Relaxed structures from a DFT study of B on C's site at the Lomer edge dislocation in C (Fd-3m)

They can include metastable forms and reference structures, such as a clean host or a free molecule. Learned potentials proposed many of the starting structures, and made any amorphous part.

The defect in the dipole's cell (BC559, net moment 0.7 μB), relaxed in r2SCAN:
560
Lattice="12.608 -12.6352 -1.2587 12.6073 12.6352 1.2585 0 0 10.0687" pbc="T T T"
C 12.607 -11.272 0
C 13.981 -10.379 0
C 11.471 -10.332 0.001
C 12.911 -7.665 -0.001
C 15.447 -7.687 -0.001
C 7.976 -7.567 -0.001
C 10.438 -7.63 -0.001
C 11.689 -6.757 -0.001
C 14.192 -6.769 -0.001
C 16.754 -6.78 -0.001
C 6.722 -6.734 0
C 9.225 -6.74 0
C 5.48 -4.231 0
C 7.962 -4.232 -0.001
C 10.399 -4.132 -0.001
C 12.867 -4.069 -0.001
C 15.414 -4.029 -0.002
C 18.023 -3.972 0.007
C 20.634 -3.972 0.009
C 6.722 -3.434 0
C 4.308 -3.305 0.001
C 9.135 -3.305 0
C 11.559 -3.19 -0.001
C 14.065 -3.146 -0.001
C 16.651 -3.083 -0.002
C 22.01 -3.084 0
C 19.332 -3.02 0.029
C 5.921 -0.848 0
C 7.521 -0.848 0
C 0.981 -0.472 0
C 3.494 -0.547 0
C 9.949 -0.546 -0.001
C 12.462 -0.472 -0.001
C 14.996 -0.42 -0.001
C 23.663 -0.421 0
C 17.587 -0.3 -0.005
C 21.072 -0.301 -0.005
C 12.466 -12.159 1.259
C 14.066 -9.484 1.258
C 11.562 -9.44 1.258
C 12.869 -8.561 1.258
C 15.413 -8.6 1.258
C 10.401 -8.5 1.258
C 6.721 -5.9 1.258
C 9.223 -5.893 1.257
C 11.688 -5.874 1.257
C 14.191 -5.861 1.257
C 16.752 -5.854 1.26
C 19.329 -5.848 1.259
C 5.468 -5.067 1.259
C 7.976 -5.067 1.259
C 10.437 -5.002 1.258
C 12.91 -4.966 1.258
C 15.447 -4.944 1.258
C 18.031 -4.908 1.26
C 6.721 -2.625 1.258
C 4.375 -2.439 1.259
C 9.068 -2.439 1.258
C 11.467 -2.297 1.257
C 13.978 -2.251 1.257
C 16.581 -2.181 1.256
C 22.078 -2.181 1.258
C 19.329 -2.088 1.264
C 5.635 -1.676 1.259
C 7.808 -1.676 1.259
C 3.313 -1.434 1.259
C 10.13 -1.434 1.258
C 12.605 -1.359 1.258
C 15.139 -1.306 1.258
C 23.521 -1.306 1.259
C 17.77 -1.184 1.256
C 20.892 -1.183 1.257
C 5.167 1.189 1.258
C 8.276 1.189 1.258
C 2.533 1.311 1.258
C 10.91 1.31 1.258
C 13.444 1.363 1.258
C 15.916 1.44 1.258
C 22.743 1.44 1.258
C 18.244 1.678 1.256
C 20.417 1.678 1.256
C 6.722 2.075 1.259
C 3.976 2.186 1.258
C 9.468 2.185 1.259
C 12.071 2.255 1.259
C 14.582 2.301 1.26
C 16.983 2.441 1.259
C 21.678 2.442 1.258
C 19.33 2.628 1.258
C 5.427 4.906 1.258
C 8.016 4.906 1.258
C 10.604 4.948 1.258
C 13.14 4.969 1.258
C 15.613 5.004 1.258
C 18.075 5.068 1.257
C 6.722 5.849 1.259
C 9.298 5.855 1.259
C 11.86 5.865 1.259
C 14.363 5.877 1.259
C 16.827 5.895 1.259
C 15.651 8.503 1.259
C 10.636 8.605 1.259
C 13.184 8.565 1.259
C 14.492 9.445 1.259
C 11.987 9.488 1.259
C 12.607 -11.272 2.517
C 13.981 -10.379 2.517
C 11.471 -10.333 2.517
C 12.91 -7.665 2.516
C 15.446 -7.688 2.517
C 7.976 -7.567 2.516
C 10.437 -7.63 2.516
C 11.689 -6.757 2.516
C 14.192 -6.77 2.517
C 16.752 -6.782 2.517
C 6.722 -6.734 2.518
C 9.225 -6.74 2.517
C 5.48 -4.231 2.517
C 7.962 -4.232 2.516
C 10.399 -4.132 2.516
C 12.867 -4.069 2.516
C 15.413 -4.031 2.516
C 18.016 -3.971 2.517
C 20.642 -3.971 2.518
C 6.722 -3.434 2.517
C 4.308 -3.305 2.518
C 9.135 -3.305 2.517
C 11.559 -3.19 2.517
C 14.065 -3.147 2.516
C 16.649 -3.086 2.516
C 22.011 -3.086 2.517
C 19.33 -2.994 2.524
C 5.921 -0.848 2.517
C 7.521 -0.848 2.517
C 0.98 -0.472 2.517
C 3.494 -0.547 2.517
C 9.949 -0.546 2.516
C 12.463 -0.472 2.516
C 14.997 -0.422 2.516
C 23.662 -0.422 2.517
C 17.604 -0.309 2.514
C 21.055 -0.309 2.515
C 4.999 0.312 2.517
C 8.444 0.311 2.517
C 2.392 0.426 2.517
C 11.052 0.426 2.517
C 13.587 0.476 2.517
C 16.1 0.551 2.517
C 22.56 0.552 2.517
C 18.529 0.851 2.516
C 20.131 0.85 2.516
C 6.721 2.999 2.517
C 4.042 3.09 2.517
C 9.401 3.089 2.517
C 11.985 3.15 2.517
C 14.49 3.194 2.517
C 16.915 3.307 2.516
C 21.744 3.308 2.516
C 19.329 3.436 2.516
C 5.41 3.972 2.517
C 8.034 3.972 2.517
C 10.638 4.034 2.517
C 13.183 4.073 2.517
C 15.651 4.135 2.518
C 18.089 4.233 2.518
C 20.572 4.234 2.517
C 16.827 6.742 2.516
C 9.298 6.781 2.52
C 11.86 6.773 2.517
C 14.363 6.76 2.517
C 15.614 7.632 2.518
C 8.022 7.727 2.52
C 10.605 7.69 2.518
C 13.142 7.668 2.518
C 14.583 10.337 2.517
C 12.072 10.383 2.517
C 13.447 11.276 2.518
C 12.466 -12.159 3.776
C 14.066 -9.485 3.775
C 11.561 -9.441 3.774
C 12.869 -8.562 3.775
C 15.413 -8.601 3.775
C 10.401 -8.5 3.775
C 6.721 -5.9 3.775
C 9.223 -5.893 3.775
C 11.687 -5.874 3.775
C 14.191 -5.862 3.775
C 16.752 -5.853 3.775
C 19.329 -5.847 3.775
C 5.468 -5.067 3.776
C 7.976 -5.067 3.776
C 10.437 -5.002 3.775
C 12.91 -4.966 3.775
C 15.446 -4.944 3.775
C 18.033 -4.904 3.775
C 6.721 -2.625 3.775
C 4.375 -2.439 3.776
C 9.068 -2.439 3.775
C 11.468 -2.297 3.775
C 13.979 -2.252 3.774
C 16.582 -2.182 3.774
C 22.077 -2.183 3.775
C 19.329 -2.076 3.775
C 5.635 -1.676 3.776
C 7.808 -1.676 3.776
C 3.313 -1.434 3.776
C 10.13 -1.434 3.775
C 12.605 -1.359 3.775
C 15.14 -1.306 3.775
C 23.52 -1.306 3.776
C 17.774 -1.185 3.775
C 20.887 -1.185 3.776
C 5.167 1.189 3.776
C 8.276 1.189 3.775
C 2.533 1.31 3.776
C 10.91 1.31 3.775
C 13.444 1.363 3.775
C 15.919 1.438 3.774
C 22.741 1.438 3.775
C 18.243 1.678 3.774
C 20.416 1.678 3.774
C 6.722 2.075 3.776
C 3.975 2.185 3.776
C 9.468 2.185 3.776
C 12.072 2.255 3.776
C 14.582 2.301 3.776
C 16.983 2.441 3.776
C 21.677 2.441 3.775
C 19.33 2.628 3.775
C 5.426 4.905 3.776
C 8.016 4.905 3.776
C 10.605 4.946 3.776
C 13.141 4.969 3.775
C 15.613 5.005 3.775
C 18.075 5.069 3.775
C 6.722 5.848 3.776
C 9.3 5.852 3.777
C 11.86 5.864 3.776
C 14.363 5.877 3.776
C 16.827 5.895 3.776
C 15.651 8.503 3.776
C 10.638 8.603 3.776
C 13.184 8.565 3.776
C 14.492 9.445 3.776
C 11.987 9.488 3.776
C 12.607 -11.272 5.034
C 13.981 -10.379 5.034
C 11.471 -10.333 5.033
C 12.91 -7.665 5.033
C 15.446 -7.688 5.033
C 7.975 -7.567 5.033
C 10.437 -7.63 5.033
C 11.688 -6.757 5.034
C 14.191 -6.77 5.034
C 16.752 -6.783 5.033
C 6.722 -6.734 5.035
C 9.225 -6.74 5.034
C 5.48 -4.231 5.034
C 7.962 -4.232 5.034
C 10.399 -4.132 5.033
C 12.867 -4.069 5.033
C 15.412 -4.031 5.033
C 18.016 -3.971 5.032
C 20.642 -3.971 5.033
C 6.722 -3.434 5.035
C 4.308 -3.305 5.035
C 9.135 -3.305 5.034
C 11.559 -3.19 5.034
C 14.065 -3.147 5.034
C 16.649 -3.086 5.034
C 22.011 -3.086 5.035
C 19.33 -2.994 5.028
C 5.921 -0.848 5.034
C 7.521 -0.848 5.034
C 0.98 -0.472 5.035
C 3.494 -0.547 5.034
C 9.949 -0.546 5.034
C 12.463 -0.472 5.033
C 14.997 -0.422 5.033
C 23.661 -0.422 5.034
C 17.604 -0.309 5.034
C 21.055 -0.309 5.035
C 4.999 0.312 5.035
C 8.444 0.311 5.034
C 2.392 0.426 5.035
C 11.052 0.426 5.034
C 13.587 0.476 5.034
C 16.1 0.551 5.034
C 22.56 0.551 5.034
C 18.529 0.851 5.034
C 20.131 0.85 5.034
C 6.721 2.998 5.034
C 4.041 3.089 5.034
C 9.401 3.089 5.034
C 11.985 3.15 5.034
C 14.49 3.194 5.033
C 16.915 3.307 5.033
C 21.744 3.308 5.033
C 19.329 3.436 5.033
C 5.409 3.971 5.034
C 8.034 3.971 5.034
C 10.639 4.033 5.034
C 13.184 4.072 5.034
C 15.651 4.135 5.035
C 18.089 4.233 5.034
C 20.572 4.234 5.034
C 16.827 6.742 5.034
C 9.298 6.782 5.034
C 11.86 6.773 5.034
C 14.363 6.76 5.034
C 15.614 7.632 5.035
C 8.018 7.731 5.035
C 10.605 7.69 5.035
C 13.142 7.668 5.035
C 14.582 10.337 5.035
C 12.072 10.383 5.035
C 13.446 11.276 5.035
C 12.466 -12.159 6.293
C 14.066 -9.484 6.292
C 11.561 -9.441 6.292
C 12.869 -8.562 6.292
C 15.413 -8.6 6.292
C 10.401 -8.5 6.292
C 6.721 -5.9 6.292
C 9.223 -5.893 6.292
C 11.687 -5.874 6.292
C 14.191 -5.861 6.292
C 16.752 -5.854 6.289
C 19.329 -5.848 6.291
C 5.468 -5.067 6.293
C 7.976 -5.067 6.293
C 10.437 -5.002 6.293
C 12.91 -4.966 6.292
C 15.447 -4.944 6.292
C 18.03 -4.908 6.291
C 6.721 -2.625 6.293
C 4.375 -2.439 6.293
C 9.068 -2.439 6.292
C 11.467 -2.297 6.292
C 13.978 -2.252 6.291
C 16.581 -2.181 6.292
C 22.077 -2.182 6.294
C 19.328 -2.088 6.285
C 5.635 -1.676 6.293
C 7.808 -1.676 6.293
C 3.313 -1.434 6.293
C 10.13 -1.434 6.293
C 12.605 -1.359 6.292
C 15.139 -1.306 6.292
C 23.521 -1.306 6.293
C 17.77 -1.184 6.294
C 20.89 -1.184 6.295
C 5.167 1.189 6.293
C 8.276 1.189 6.293
C 2.533 1.31 6.293
C 10.91 1.31 6.292
C 13.444 1.363 6.292
C 15.916 1.44 6.291
C 22.743 1.44 6.291
C 18.243 1.678 6.292
C 20.416 1.678 6.293
C 6.722 2.075 6.293
C 3.975 2.185 6.293
C 9.468 2.185 6.293
C 12.072 2.255 6.293
C 14.582 2.301 6.292
C 16.983 2.441 6.293
C 21.677 2.442 6.292
C 19.33 2.628 6.293
C 5.426 4.905 6.292
C 8.016 4.905 6.292
C 10.605 4.946 6.292
C 13.141 4.969 6.293
C 15.614 5.004 6.292
C 18.075 5.068 6.292
C 6.722 5.848 6.293
C 9.3 5.852 6.293
C 11.86 5.864 6.293
C 14.363 5.877 6.293
C 16.827 5.895 6.293
C 15.651 8.503 6.293
C 10.638 8.603 6.293
C 13.184 8.565 6.293
C 14.492 9.445 6.293
C 11.987 9.488 6.294
C 12.867 -4.069 7.55
C 15.414 -4.03 7.55
C 18.023 -3.973 7.54
C 20.634 -3.972 7.542
C 19.329 -3.02 7.525
C 14.996 -0.42 7.55
C 16.101 0.552 7.547
C 22.561 0.554 7.547
C 9.298 6.781 7.549
C 12.607 -11.272 7.551
C 13.981 -10.379 7.551
C 11.471 -10.333 7.551
C 12.91 -7.665 7.55
C 15.447 -7.687 7.551
C 7.976 -7.567 7.55
C 10.437 -7.63 7.55
C 11.689 -6.757 7.551
C 14.192 -6.769 7.551
C 16.754 -6.78 7.551
C 6.722 -6.734 7.552
C 9.225 -6.74 7.551
C 5.48 -4.231 7.551
C 7.962 -4.231 7.551
C 10.399 -4.132 7.55
C 6.722 -3.434 7.552
C 4.308 -3.305 7.552
C 9.135 -3.305 7.551
C 11.559 -3.19 7.551
C 14.065 -3.146 7.551
C 16.651 -3.083 7.552
C 22.009 -3.084 7.553
C 5.921 -0.848 7.552
C 7.521 -0.848 7.551
C 0.981 -0.472 7.552
C 3.494 -0.547 7.552
C 9.949 -0.546 7.551
C 12.462 -0.472 7.55
C 23.662 -0.421 7.551
C 17.587 -0.299 7.554
C 21.07 -0.301 7.554
C 4.999 0.312 7.552
C 8.444 0.311 7.551
C 2.392 0.426 7.552
C 11.052 0.426 7.551
C 13.587 0.475 7.551
C 18.526 0.85 7.551
C 20.133 0.85 7.551
C 6.721 2.999 7.551
C 4.042 3.09 7.551
C 9.401 3.089 7.551
C 11.985 3.15 7.551
C 14.49 3.193 7.551
C 16.915 3.307 7.55
C 21.744 3.308 7.55
C 19.329 3.436 7.55
C 5.41 3.972 7.551
C 8.034 3.972 7.552
C 10.638 4.034 7.552
C 13.184 4.072 7.552
C 15.651 4.134 7.552
C 18.089 4.233 7.552
C 20.572 4.233 7.551
C 16.827 6.742 7.551
C 11.859 6.773 7.552
C 14.363 6.76 7.551
C 15.614 7.632 7.552
C 8.021 7.727 7.55
C 10.605 7.69 7.552
C 13.142 7.668 7.552
C 14.582 10.338 7.552
C 12.072 10.383 7.552
C 13.446 11.276 7.552
C 12.466 -12.159 8.81
C 14.066 -9.484 8.809
C 11.562 -9.441 8.809
C 12.869 -8.561 8.81
C 15.414 -8.6 8.81
C 10.401 -8.5 8.81
C 6.721 -5.9 8.809
C 9.223 -5.893 8.809
C 11.688 -5.874 8.809
C 14.192 -5.861 8.809
C 16.755 -5.85 8.809
C 19.329 -5.845 8.809
C 5.468 -5.067 8.811
C 7.976 -5.067 8.81
C 10.437 -5.002 8.81
C 12.91 -4.966 8.809
C 15.449 -4.943 8.809
C 18.038 -4.901 8.81
C 6.721 -2.625 8.81
C 4.375 -2.439 8.81
C 9.067 -2.439 8.809
C 11.466 -2.297 8.809
C 13.975 -2.25 8.808
C 16.575 -2.17 8.808
C 22.083 -2.171 8.81
B 19.325 -2.042 8.807
C 5.636 -1.676 8.81
C 7.807 -1.676 8.81
C 3.313 -1.434 8.811
C 10.13 -1.434 8.81
C 12.604 -1.359 8.809
C 15.138 -1.309 8.809
C 23.524 -1.309 8.811
C 17.758 -1.17 8.809
C 20.906 -1.169 8.811
C 5.167 1.189 8.81
C 8.276 1.189 8.81
C 2.533 1.31 8.81
C 10.91 1.31 8.81
C 13.444 1.363 8.809
C 15.918 1.439 8.809
C 22.742 1.439 8.809
C 18.244 1.678 8.809
C 20.416 1.678 8.809
C 6.722 2.075 8.81
C 3.976 2.186 8.81
C 9.468 2.185 8.81
C 12.071 2.255 8.81
C 14.582 2.301 8.81
C 16.983 2.441 8.81
C 21.677 2.441 8.809
C 19.33 2.628 8.81
C 5.427 4.906 8.809
C 8.016 4.906 8.81
C 10.604 4.948 8.81
C 13.141 4.969 8.81
C 15.613 5.004 8.809
C 18.075 5.068 8.809
C 6.722 5.849 8.81
C 9.298 5.855 8.81
C 11.86 5.865 8.811
C 14.363 5.877 8.81
C 16.827 5.895 8.811
C 15.651 8.503 8.81
C 10.636 8.605 8.81
C 13.184 8.565 8.81
C 14.492 9.445 8.811
C 11.987 9.488 8.811
C 4.999 0.312 10.069
C 8.444 0.311 10.069
C 2.392 0.426 10.069
C 11.052 0.426 10.068
C 13.587 0.475 10.068
C 16.101 0.552 10.073
C 22.561 0.554 10.073
C 18.527 0.85 10.068
C 20.134 0.85 10.068
C 6.721 2.999 10.068
C 4.042 3.09 10.068
C 9.401 3.09 10.068
C 11.985 3.15 10.068
C 14.49 3.193 10.068
C 16.915 3.307 10.068
C 21.744 3.308 10.067
C 19.329 3.436 10.067
C 5.41 3.973 10.069
C 8.034 3.972 10.069
C 10.638 4.035 10.069
C 13.183 4.072 10.069
C 15.651 4.134 10.069
C 18.089 4.233 10.069
C 20.572 4.234 10.069
C 16.827 6.742 10.068
C 9.295 6.785 10.069
C 11.859 6.774 10.069
C 14.363 6.76 10.069
C 15.614 7.632 10.069
C 8.014 7.735 10.069
C 10.603 7.692 10.069
C 13.141 7.669 10.069
C 14.583 10.338 10.069
C 12.075 10.384 10.069
C 13.448 11.276 10.069
